Relaxed structures: I-42d ZnSiAs2(100) on Cmc21 Ca3Ti2O7(100)

1 cell of ZnSiAs2(100) on 2 of Ca3Ti2O7(100), with [010] along [001]; the film is strained by −0.9% and −2.8% in the plane and +1.8% along its normal. The learned potential PET-MAD placed the film on the substrate, for up to three pairs of terminations. DFT then relaxed up to 6 Å on each side of the interface, with the rest of the substrate held and the rest of the film rigid, and the same atoms of each slab alone.

The interface (32 As, 24 Ca, 56 O, 16 Si, 16 Ti and 16 Zn atoms), relaxed in r2SCAN+rVV10:
160
Lattice="0 5.4357 0 -10.7991 0 0 0 0 56" pbc="T T F"
O -7.094 0.065 7.187
O -1.694 0.065 7.187
O -9.101 2.784 7.187
O -3.701 2.784 7.187
Ca -9.342 0.459 7.398
Ca -3.943 0.459 7.398
Ca -6.848 3.181 7.399
Ca -1.449 3.181 7.399
O -5.648 1.801 8.809
O -0.248 1.801 8.809
O -10.547 4.52 8.81
O -5.148 4.52 8.81
Ti -6.745 0.261 9.042
Ti -1.346 0.261 9.042
Ti -9.449 2.978 9.041
Ti -4.05 2.978 9.041
O -8.344 1.294 9.343
O -2.944 1.294 9.343
O -7.853 4.013 9.344
O -2.453 4.013 9.344
Ca -9.436 0.009 11.005
Ca -4.036 0.009 11.005
O -6.367 0.291 10.99
O -0.968 0.291 10.99
Ca -6.759 2.73 11.006
Ca -1.359 2.73 11.006
O -9.83 3.008 10.991
O -4.431 3.008 10.991
O -8.308 1.343 12.614
O -2.909 1.343 12.614
O -7.89 4.061 12.614
O -2.491 4.061 12.614
Ti -6.747 0.228 12.909
Ti -1.348 0.228 12.909
Ti -9.451 2.946 12.909
Ti -4.052 2.946 12.909
O -5.61 1.768 13.147
O -0.211 1.768 13.147
O -10.588 4.486 13.147
O -5.189 4.486 13.147
Ca -9.406 0.407 14.621
Ca -4.006 0.407 14.621
Ca -6.793 3.125 14.621
Ca -1.393 3.125 14.621
O -7.086 0.103 14.815
O -1.687 0.103 14.815
O -9.112 2.821 14.815
O -3.713 2.821 14.815
O -9.786 0.103 16.848
O -4.387 0.103 16.848
O -6.413 2.821 16.848
O -1.013 2.821 16.848
Ca -6.706 0.407 17.043
Ca -1.306 0.407 17.043
Ca -9.493 3.125 17.043
Ca -4.093 3.125 17.043
O -8.31 1.768 18.517
O -2.911 1.768 18.517
O -7.888 4.486 18.517
O -2.489 4.486 18.517
Ti -9.447 0.228 18.755
Ti -4.048 0.228 18.755
Ti -6.751 2.946 18.755
Ti -1.352 2.946 18.755
O -5.609 1.343 19.049
O -0.209 1.343 19.049
O -10.59 4.061 19.049
O -5.191 4.061 19.049
Ca -9.49 2.693 20.641
Ca -6.712 0.032 20.691
Ca -1.36 0.007 20.68
O -9.031 0.293 20.66
O -3.692 0.285 20.671
Ca -4.058 2.717 20.693
O -7.134 3.014 20.723
O -1.758 3.004 20.676
O -10.561 3.979 22.208
O -0.23 1.349 22.275
O -5.637 1.325 22.364
O -5.152 4.016 22.356
Ti -9.487 0.248 22.618
Ti -6.746 2.986 22.558
Ti -1.332 2.971 22.57
Ti -4.048 0.261 22.664
O -2.94 1.819 22.831
O -2.412 4.532 22.831
O -7.831 4.477 22.939
O -8.284 1.765 22.95
Ca -9.506 3.197 24.285
O -10.058 5.373 24.28
Ca -6.69 0.55 24.382
Ca -1.401 0.462 24.401
Ca -3.94 3.201 24.398
O -4.272 0.082 24.491
O -1.11 2.786 24.596
O -6.164 2.761 24.679
As -6.909 3.765 26.105
As -9.145 1.138 26.386
Zn -0.442 2.83 26.61
Si -10.386 4.923 27.563
Zn -5.241 4.737 27.664
Si -7.816 2.389 27.793
As -0.98 1.102 28.59
As -3.393 3.657 28.761
As -6.199 1.141 28.896
As -8.945 3.918 29.101
Si -2.307 5.274 30.123
Zn -10.482 2.43 30.232
Si -4.85 2.516 30.229
Zn -7.553 5.298 30.441
As -3.582 1.131 31.588
As -0.956 3.978 31.614
As -6.23 3.759 31.69
As -9.041 1.186 31.766
Si -7.641 2.506 33.09
Zn -2.262 2.514 33.082
Si -10.356 5.226 33.089
Zn -4.937 5.221 33.081
As -8.997 3.867 34.431
As -0.91 1.096 34.507
As -6.287 1.2 34.507
As -3.599 3.867 34.591
Zn -10.336 2.503 35.927
Si -4.956 2.508 35.935
Zn -7.661 5.232 35.928
Si -2.242 5.223 35.936
As -3.598 1.149 37.278
As -8.999 1.149 37.437
As -6.31 3.813 37.353
As -0.887 3.918 37.354
Si -7.641 2.506 38.782
Zn -2.262 2.514 38.775
Si -10.356 5.226 38.782
Zn -4.937 5.221 38.773
As -8.997 3.867 40.124
As -0.91 1.096 40.2
As -6.287 1.2 40.2
As -3.599 3.867 40.284
Zn -10.336 2.503 41.62
Si -4.956 2.508 41.628
Zn -7.661 5.232 41.621
Si -2.242 5.223 41.629
As -3.598 1.149 42.971
As -6.31 3.813 43.046
As -0.887 3.918 43.047
As -8.999 1.149 43.13
Zn -5.007 5.311 44.382
Si -7.667 2.47 44.518
Zn -2.189 2.453 44.478
Si -10.302 5.201 44.489
As -3.584 3.998 45.714
As -0.865 0.984 45.941
As -8.953 3.872 45.939
As -6.234 1.257 45.952
Zn -6.777 4.574 47.028
Zn -0.049 2.859 47.15
Si -5.01 2.891 47.172
Si -2.444 5.283 47.306
As -3.445 1.729 48.659
As -1.656 3.568 48.815

The strained slab of I-42d ZnSiAs2(100) alone (32 As, 16 Si and 16 Zn atoms), relaxed in r2SCAN+rVV10:
64
Lattice="0 5.4357 0 -10.7991 0 0 0 0 36" pbc="T T F"
As -7.098 4.167 6.556
As -8.855 0.562 6.73
Si -7.861 2.454 8.083
Si -10.445 4.849 8.2
Zn -5.475 4.845 8.209
Zn -1.391 3.159 8.321
As -0.851 1.057 9.414
As -6.281 1.296 9.41
As -3.565 3.858 9.394
As -9.027 3.724 9.661
Si -4.907 2.521 10.844
Si -2.307 5.294 10.813
Zn -7.593 5.245 10.858
Zn -10.434 2.404 11.035
As -3.62 1.157 12.218
As -6.27 3.803 12.291
As -0.983 3.964 12.29
As -8.98 1.095 12.404
Si -7.649 2.492 13.726
Zn -2.27 2.5 13.718
Si -10.364 5.212 13.725
Zn -4.944 5.207 13.717
As -0.918 1.082 15.143
As -6.295 1.186 15.143
As -9.005 3.853 15.067
As -3.607 3.853 15.227
Zn -10.344 2.49 16.563
Si -4.964 2.494 16.572
Zn -7.669 5.218 16.565
Si -2.25 5.21 16.572
As -3.606 1.135 17.914
As -6.318 3.8 17.989
As -0.895 3.904 17.99
As -9.007 1.135 18.073
Si -7.649 2.492 19.419
Zn -2.27 2.5 19.411
Si -10.364 5.212 19.418
Zn -4.944 5.207 19.41
As -0.918 1.082 20.836
As -6.295 1.186 20.836
As -9.005 3.853 20.76
As -3.607 3.853 20.92
Zn -10.344 2.49 22.256
Si -4.964 2.494 22.264
Zn -7.669 5.218 22.258
Si -2.25 5.21 22.265
As -3.606 1.135 23.607
As -6.318 3.8 23.682
As -0.895 3.904 23.683
As -9.007 1.135 23.766
Zn -5.015 5.298 25.019
Zn -2.197 2.439 25.114
Si -10.309 5.187 25.125
Si -7.674 2.456 25.154
As -3.592 3.984 26.35
As -0.873 0.971 26.577
As -6.242 1.243 26.588
As -8.961 3.858 26.575
Zn -6.785 4.56 27.665
Zn -0.057 2.845 27.786
Si -5.018 2.877 27.808
Si -2.452 5.269 27.942
As -3.453 1.715 29.295
As -1.664 3.554 29.451
